Relaxed surfaces of Fe (Fm-3m)

Miller indices refer to the conventional cell with roughly a = 3.7 Å. A slab's termination, or an adsorbate's site, needn't be the most stable one. Unless it was free, the lattice is the bulk crystal's, which may come from another functional.

A (111) slab with C added as an adsorbate (CFe16, net moment 41.9 μB), relaxed in RPBE with the first 8 atoms held:
17
Lattice="5.2003 0 0 -2.6001 4.5036 0 0 0 20.509" pbc="T T F"
Fe 0 0 5.803
Fe 2.6 0 5.803
Fe -1.3 2.252 5.803
Fe 1.3 2.252 5.803
Fe 0 1.501 7.934
Fe 2.6 1.501 7.934
Fe -1.3 3.753 7.934
Fe 1.3 3.753 7.934
Fe 1.293 0.755 10.068
Fe 3.907 0.755 10.068
Fe 0 2.994 10.068
Fe 2.6 3.002 10.105
Fe 2.6 0 12.155
Fe 1.337 2.273 12.234
Fe 3.863 2.273 12.234
Fe 2.6 4.461 12.234
C 0 1.501 13.186

A (111) slab with C added as an adsorbate (CFe16, net moment 41.9 μB), relaxed in RPBE with the first 8 atoms held:
17
Lattice="5.2003 0 0 -2.6001 4.5036 0 0 0 20.509" pbc="T T F"
Fe 0 0 5.803
Fe 2.6 0 5.803
Fe -1.3 2.252 5.803
Fe 1.3 2.252 5.803
Fe 0 1.501 7.934
Fe 2.6 1.501 7.934
Fe -1.3 3.753 7.934
Fe 1.3 3.753 7.934
Fe 1.286 0.759 10.075
Fe 3.914 0.759 10.075
Fe 0 2.986 10.075
Fe 2.6 3.002 10.111
Fe 2.6 0 12.103
Fe 0 0.04 12.279
Fe -1.266 2.232 12.279
Fe 1.266 2.232 12.279
C 2.6 3.002 13.222

A (111) slab with O added as an adsorbate (Fe16O, net moment 43.9 μB), relaxed in RPBE with the first 8 atoms held:
17
Lattice="5.2003 0 0 -2.6001 4.5036 0 0 0 20.509" pbc="T T F"
Fe 0 0 5.803
Fe 2.6 0 5.803
Fe -1.3 2.252 5.803
Fe 1.3 2.252 5.803
Fe 0 1.501 7.934
Fe 2.6 1.501 7.934
Fe -1.3 3.753 7.934
Fe 1.3 3.753 7.934
Fe 1.278 0.763 10.048
Fe 3.922 0.763 10.048
Fe 0 2.977 10.048
Fe 2.6 3.002 10.176
Fe 2.6 0 11.987
Fe 1.334 2.271 12.284
Fe 3.866 2.271 12.284
Fe 2.6 4.464 12.284
O 0 1.501 13.363
